Relaxed structures: P-3m1 MgI2(0001) on I4/mmm K2HgO2(110)

8 cells of MgI2(0001) on 3 of K2HgO2(110), with [1-540] along [3-3-1]; the film is strained by −1.6% and −2.8% in the plane and +1.4% along its normal. The learned potential PET-MAD placed the film on the substrate, for up to three pairs of terminations. DFT then relaxed up to 6 Å on each side of the interface, with the rest of the substrate held and the rest of the film rigid, and the same atoms of each slab alone.

The interface (21 Hg, 48 I, 42 K, 24 Mg and 42 O atoms), relaxed in r2SCAN+rVV10:
177
Lattice="-8.1797 -6.994 0 8.1797 -6.994 0 0 0 50.4" pbc="T T F"
O -0.002 -12.02 6.726
K -2.727 -11.573 6.688
K 2.727 -11.573 6.688
K 0.003 -9.414 6.69
O -2.725 -8.967 6.726
O 2.728 -8.967 6.726
Hg -2.723 -6.997 6.718
Hg 2.73 -6.997 6.718
O -2.729 -5.026 6.726
O 2.724 -5.026 6.726
K 0 -4.58 6.688
K -2.724 -2.42 6.69
K 2.73 -2.419 6.69
O 0.002 -1.973 6.726
Hg 0.004 -0.003 6.718
K -0.001 -11.596 9.447
K -2.725 -9.384 9.445
K 2.728 -9.384 9.445
O -5.453 -8.967 9.406
O 0.001 -8.967 9.406
O 5.454 -8.967 9.406
Hg -5.451 -6.994 9.408
Hg 0.002 -6.994 9.408
Hg 5.455 -6.994 9.408
O -5.459 -5.019 9.401
O -0.005 -5.019 9.401
O 5.448 -5.019 9.401
K -2.728 -4.602 9.447
K 2.726 -4.602 9.447
K 0.001 -2.39 9.445
O 0 -12.002 12.166
K -2.727 -11.611 12.166
K 2.727 -11.611 12.166
K 0 -9.371 12.166
O -2.727 -8.98 12.166
O 2.727 -8.98 12.166
Hg -2.727 -6.994 12.166
Hg 2.727 -6.994 12.166
O -2.727 -5.008 12.166
O 2.727 -5.008 12.166
K 0 -4.617 12.166
K -2.727 -2.377 12.166
K 2.727 -2.377 12.166
O 0 -1.986 12.166
Hg 0 0 12.166
K 0 -11.611 14.893
K -2.727 -9.371 14.893
K 2.727 -9.371 14.893
O -5.453 -8.98 14.893
O 0 -8.98 14.893
O 5.453 -8.98 14.893
Hg -5.453 -6.994 14.893
Hg 0 -6.994 14.893
Hg 5.453 -6.994 14.893
O -5.453 -5.008 14.893
O 0 -5.008 14.893
O 5.453 -5.008 14.893
K -2.727 -4.617 14.893
K 2.727 -4.617 14.893
K 0 -2.377 14.893
O 0 -12.002 17.619
K -2.727 -11.611 17.619
K 2.727 -11.611 17.619
K 0 -9.371 17.619
O -2.727 -8.98 17.619
O 2.727 -8.98 17.619
Hg -2.727 -6.994 17.619
Hg 2.727 -6.994 17.619
O -2.727 -5.008 17.619
O 2.727 -5.008 17.619
K 0 -4.617 17.619
K -2.727 -2.377 17.619
K 2.727 -2.377 17.619
O 0 -1.986 17.619
Hg 0 0 17.619
K 0.003 -11.603 20.332
K -2.72 -9.372 20.338
K 2.722 -9.377 20.335
K -2.722 -4.621 20.339
K 2.722 -4.616 20.336
K 0.005 -2.389 20.332
O -5.447 -8.966 20.374
O 0.001 -8.965 20.388
O 5.454 -8.966 20.364
Hg -5.449 -6.997 20.373
Hg 0.001 -6.996 20.388
Hg 5.454 -6.996 20.361
O -5.448 -5.027 20.375
O 0 -5.026 20.388
O 5.452 -5.027 20.366
O 0.003 -12.021 23.03
K -2.73 -11.584 23.046
O 2.723 -8.97 23.047
Hg -8.171 -6.998 22.994
Hg 2.708 -6.999 23.028
K -2.729 -2.411 23.038
O 0.005 -1.975 23.036
K 2.735 -11.58 23.07
K 0 -9.421 23.106
O -2.719 -8.969 23.059
Hg -2.71 -6.998 23.053
O -2.721 -5.027 23.065
O 2.721 -5.027 23.051
K -0.001 -4.574 23.104
K 2.738 -2.416 23.064
I -2.309 -10.443 26.519
I 1.789 -10.442 26.51
I -0.256 -6.954 26.452
I -4.382 -6.948 26.487
I 3.857 -6.944 26.523
I -2.3 -3.451 26.503
I 1.768 -3.449 26.501
I 7.907 -6.938 26.565
Mg -4.369 -9.283 28.199
Mg -0.258 -9.291 28.198
Mg 3.843 -9.277 28.208
Mg -6.407 -5.777 28.227
Mg -2.314 -5.79 28.162
Mg 1.791 -5.785 28.18
Mg -0.269 -2.278 28.216
Mg 5.876 -5.774 28.251
I -0.259 -11.598 29.941
I -6.393 -8.122 29.922
I -2.307 -8.11 29.874
I 1.779 -8.112 29.888
I 5.868 -8.125 29.941
I -4.343 -4.626 29.897
I -0.267 -4.639 29.877
I 3.815 -4.614 29.916
I -2.307 -10.464 33.482
I 1.783 -10.464 33.482
I -4.351 -6.967 33.482
I -0.261 -6.967 33.482
I 3.828 -6.967 33.482
I 7.918 -6.967 33.482
I -2.307 -3.47 33.482
I 1.783 -3.47 33.482
Mg -4.351 -9.301 35.178
Mg -0.261 -9.301 35.178
Mg 3.829 -9.301 35.178
Mg -6.396 -5.803 35.178
Mg -2.306 -5.803 35.178
Mg 1.784 -5.803 35.178
Mg 5.873 -5.803 35.178
Mg -0.261 -2.307 35.178
I -0.261 -11.634 36.874
I -6.396 -8.137 36.874
I -2.306 -8.137 36.874
I 1.784 -8.137 36.874
I 5.874 -8.137 36.874
I -4.351 -4.64 36.874
I -0.261 -4.64 36.874
I 3.829 -4.64 36.874
I -2.309 -10.48 40.402
I 1.781 -10.48 40.402
I -4.354 -6.983 40.402
I -0.264 -6.983 40.402
I 3.826 -6.983 40.402
I 7.916 -6.983 40.402
I -2.309 -3.486 40.402
I 1.781 -3.486 40.402
Mg -4.355 -9.318 42.09
Mg -0.265 -9.318 42.09
Mg 3.825 -9.318 42.09
Mg -6.4 -5.821 42.09
Mg -2.31 -5.821 42.09
Mg 1.78 -5.821 42.09
Mg 5.87 -5.821 42.09
Mg -0.265 -2.324 42.09
I -0.263 -11.651 43.776
I -6.398 -8.154 43.776
I -2.308 -8.154 43.776
I 1.782 -8.154 43.776
I 5.872 -8.154 43.776
I -4.353 -4.657 43.776
I -0.263 -4.657 43.776
I 3.827 -4.657 43.776

The strained slab of P-3m1 MgI2(0001) alone (48 I and 24 Mg atoms), relaxed in r2SCAN+rVV10:
72
Lattice="-8.1797 -6.994 0 8.1797 -6.994 0 0 0 30.24" pbc="T T F"
I -2.305 -10.453 6.519
I 1.785 -10.453 6.519
I -4.35 -6.956 6.519
I -0.26 -6.956 6.519
I 3.83 -6.956 6.519
I 7.92 -6.956 6.519
I -2.305 -3.459 6.519
I 1.785 -3.459 6.519
Mg -4.35 -9.288 8.208
Mg -0.26 -9.288 8.208
Mg 3.83 -9.288 8.208
Mg -6.395 -5.791 8.208
Mg -2.305 -5.791 8.208
Mg 1.785 -5.791 8.208
Mg 5.875 -5.791 8.208
Mg -0.26 -2.294 8.208
I -0.26 -11.624 9.897
I -6.395 -8.127 9.897
I -2.305 -8.127 9.897
I 1.785 -8.127 9.897
I 5.875 -8.127 9.897
I -4.35 -4.63 9.897
I -0.26 -4.63 9.897
I 3.83 -4.63 9.897
I -2.302 -10.462 13.427
I 1.788 -10.462 13.427
I -4.347 -6.965 13.427
I -0.257 -6.965 13.427
I 3.833 -6.965 13.427
I 7.922 -6.965 13.427
I -2.302 -3.468 13.427
I 1.788 -3.468 13.427
Mg -4.347 -9.299 15.123
Mg -0.257 -9.299 15.123
Mg 3.833 -9.299 15.123
Mg -6.392 -5.801 15.123
Mg -2.302 -5.801 15.123
Mg 1.788 -5.801 15.123
Mg 5.878 -5.801 15.123
Mg -0.257 -2.304 15.123
I -0.257 -11.632 16.819
I -6.392 -8.135 16.819
I -2.302 -8.135 16.819
I 1.788 -8.135 16.819
I 5.878 -8.135 16.819
I -4.347 -4.638 16.819
I -0.257 -4.638 16.819
I 3.833 -4.638 16.819
I -2.305 -10.478 20.346
I 1.785 -10.478 20.346
I -4.35 -6.981 20.346
I -0.26 -6.981 20.346
I 3.83 -6.981 20.346
I 7.92 -6.981 20.346
I -2.305 -3.484 20.346
I 1.785 -3.484 20.346
Mg -4.351 -9.316 22.035
Mg -0.261 -9.316 22.035
Mg 3.829 -9.316 22.035
Mg -6.396 -5.819 22.035
Mg -2.306 -5.819 22.035
Mg 1.784 -5.819 22.035
Mg 5.874 -5.819 22.035
Mg -0.261 -2.322 22.035
I -0.259 -11.649 23.721
I -6.394 -8.152 23.721
I -2.304 -8.152 23.721
I 1.786 -8.152 23.721
I 5.876 -8.152 23.721
I -4.349 -4.655 23.721
I -0.259 -4.655 23.721
I 3.831 -4.655 23.721
